Relaxed crystal structures

K2Sr3O4 (P-3m1), relaxed in r2SCAN:
{"group": "P-3m1", "cell": {"a": 3.717, "c": 16.387}, "sites": [["Sr", "1a", 0, 0, 0], ["O", "2d", "1/3", "2/3", 0.0894], ["Sr", "2d", "2/3", "1/3", 0.1798], ["O", "2c", 0, 0, 0.2674], ["K", "2d", "1/3", "2/3", 0.3498]]}

K2Sr3O4 (R-3m), relaxed in r2SCAN:
{"group": "R-3m", "cell": {"a": 3.718, "c": 48.988}, "sites": [["Sr", "3a", 0, 0, 0], ["O", "6c", 0, 0, 0.6966], ["Sr", "6c", 0, 0, 0.3935], ["O", "6c", 0, 0, 0.0894], ["K", "6c", 0, 0, 0.7837]]}

K2Sr8O9 (R-3m), relaxed in r2SCAN:
{"group": "R-3m", "cell": {"a": 3.676, "c": 94.303}, "sites": [["O", "3a", 0, 0, 0], ["Sr", "6c", 0, 0, 0.3491], ["O", "6c", 0, 0, 0.6981], ["Sr", "6c", 0, 0, 0.0472], ["O", "6c", 0, 0, 0.3961], ["Sr", "6c", 0, 0, 0.7453], ["O", "6c", 0, 0, 0.0942], ["Sr", "6c", 0, 0, 0.4434], ["O", "6c", 0, 0, 0.792], ["K", "6c", 0, 0, 0.1399]]}

KNa5O3 (P-3m1), relaxed in r2SCAN:
{"group": "P-3m1", "cell": {"a": 3.942, "c": 20.429}, "sites": [["Na", "2d", "2/3", "1/3", 0.0387], ["O", "2d", "1/3", "2/3", 0.0769], ["Na", "2c", 0, 0, 0.1152], ["Na", "2d", "1/3", "2/3", 0.1926], ["O", "2c", 0, 0, 0.2308], ["Na", "2d", "2/3", "1/3", 0.2694], ["Na", "2c", 0, 0, 0.3459], ["O", "2d", "2/3", "1/3", 0.3856], ["K", "2d", "1/3", "2/3", 0.4421]]}

KAg3O2 (R-3m), relaxed in r2SCAN:
{"group": "R-3m", "cell": {"a": 6.748, "c": 9.404}, "sites": [["K", "3a", 0, 0, 0], ["Ag", "9e", 0.5, 0, 0], ["O", "6c", 0, 0, 0.2673]]}

KCu3O2 (R-3m), relaxed in r2SCAN:
{"group": "R-3m", "cell": {"a": 6.144, "c": 9.061}, "sites": [["K", "3a", 0, 0, 0], ["Cu", "9e", 0.5, 0, 0], ["O", "6c", 0, 0, 0.2862]]}
